Relaxed surfaces of Sr3AlN3 (P21/c)

Miller indices refer to the conventional cell with roughly a = 7.3 Å, b = 6.4 Å, c = 10.2 Å, beta = 94.0°. A slab's termination, or an adsorbate's site, needn't be the most stable one. Unless it was free, the lattice is the bulk crystal's, which may come from another functional.

A (100) slab (8 Al, 24 N and 24 Sr atoms), relaxed in r2SCAN+rVV10 with the first 24 atoms held:
56
Lattice="6.3983 0 0 0 10.1803 0 0 0 27.9067" pbc="T T F"
N 2.927 1.166 11.059
N 0.273 6.256 11.059
Al 5.851 4.553 11.457
Al 3.747 9.643 11.457
N 4.081 4.882 12.151
N 5.517 9.972 12.151
N 0.426 3.445 12.673
N 2.773 8.535 12.673
Sr 4.501 2.22 12.914
Sr 5.097 7.31 12.914
Sr 1.286 0.9 12.968
Sr 1.914 5.991 12.968
Sr 4.485 4.702 14.939
Sr 5.113 9.792 14.939
Sr 1.301 3.382 14.993
Sr 1.898 8.472 14.993
N 3.625 2.157 15.233
N 5.972 7.248 15.233
N 0.881 0.72 15.756
N 2.318 5.81 15.756
Al 2.652 1.049 16.45
Al 0.548 6.139 16.45
N 6.126 4.436 16.848
N 3.472 9.526 16.848
Sr 1.298 2.624 7.54
Sr 1.902 7.714 7.54
Sr 4.378 4.267 7.743
Sr 5.22 9.358 7.743
N 3.515 1.949 8.213
N 6.083 7.039 8.213
N 0.843 0.342 8.579
N 2.356 5.432 8.579
Al 2.634 0.585 9.23
Al 0.566 5.675 9.23
N 6.123 3.978 9.529
N 3.474 9.068 9.529
Sr 5.474 1.604 9.956
Sr 4.124 6.694 9.956
Sr 2.317 3.582 10.667
Sr 0.882 8.672 10.667
Sr 5.516 2.02 17.24
Sr 4.081 7.111 17.24
Sr 2.274 3.999 17.951
Sr 0.925 9.089 17.951
N 2.924 1.625 18.378
N 0.275 6.715 18.378
Al 5.833 5.018 18.677
Al 3.765 10.108 18.677
N 5.555 0.17 19.328
N 4.042 5.261 19.328
N 0.315 3.653 19.694
N 2.884 8.743 19.694
Sr 1.179 1.335 20.164
Sr 2.021 6.425 20.164
Sr 4.497 2.979 20.366
Sr 5.101 8.069 20.366

A (10-2) slab (12 Al, 36 N and 36 Sr atoms), relaxed in r2SCAN+rVV10:
84
Lattice="6.3983 0 0 0 17.1295 0 0 0 28.342" pbc="T T F"
Sr 4.192 4.374 8.007
Sr 5.405 12.939 8.007
N 5.693 2.644 8.635
N 3.905 11.209 8.635
Sr 1.729 1.643 8.686
Sr 1.47 10.208 8.686
Sr 5.054 7.775 8.776
Sr 4.543 16.34 8.776
N 2.079 4.089 9.357
N 1.12 12.654 9.357
Al 0.226 3.924 9.746
Al 2.973 12.489 9.746
N 5.636 5.566 9.792
N 3.962 14.131 9.792
N 3.008 8.479 9.93
N 0.192 17.044 9.93
Al 5.518 1.485 10.111
Al 4.08 10.05 10.111
N 3.765 0.875 10.531
Sr 1.84 6.392 10.523
N 5.833 9.44 10.531
Sr 1.359 14.957 10.523
Sr 3.79 3.675 11.155
Sr 5.808 12.24 11.155
N 6.318 2.727 11.336
N 3.28 11.291 11.336
Sr 5.081 7.094 11.919
Sr 4.517 15.659 11.919
Sr 1.714 0.82 11.953
Sr 1.485 9.385 11.953
N 3.456 5.44 12.801
N 6.142 14.005 12.801
Sr 0.853 4.263 13.13
Sr 2.346 12.827 13.13
Sr 4.998 1.631 13.235
Sr 4.6 10.196 13.235
N 0.882 7.099 13.325
N 2.317 15.664 13.325
N 2.775 2.618 13.916
N 0.424 11.183 13.916
Al 2.644 6.664 13.992
Al 0.556 15.228 13.992
Al 3.755 4.219 14.35
Al 5.843 12.784 14.35
N 3.623 8.265 14.426
N 5.974 16.83 14.426
N 5.516 3.784 15.017
N 4.081 12.349 15.017
Sr 1.799 0.687 15.107
Sr 1.401 9.252 15.107
Sr 5.546 6.62 15.212
Sr 4.052 15.185 15.212
N 2.942 5.443 15.541
N 0.257 14.008 15.541
Sr 4.913 1.498 16.389
Sr 1.318 3.789 16.422
Sr 4.685 10.063 16.389
Sr 1.882 12.354 16.422
N 0.081 8.156 17.006
N 3.119 16.721 17.006
Sr 2.609 7.208 17.187
Sr 0.591 15.773 17.187
N 0.566 1.443 17.811
Sr 4.559 4.491 17.819
N 2.634 10.008 17.811
Sr 5.039 13.056 17.819
Al 2.319 0.833 18.231
Al 0.88 9.398 18.231
N 3.391 2.404 18.412
N 6.207 10.969 18.412
N 0.763 5.317 18.55
N 2.436 13.882 18.55
Al 6.173 6.959 18.596
Al 3.425 15.523 18.596
N 4.319 6.794 18.985
N 5.278 15.358 18.985
Sr 1.344 3.108 19.566
Sr 1.855 11.673 19.566
Sr 4.928 0.675 19.656
N 0.705 8.239 19.707
Sr 4.669 9.24 19.656
N 2.494 16.803 19.707
Sr 2.206 6.509 20.335
Sr 0.993 15.074 20.335
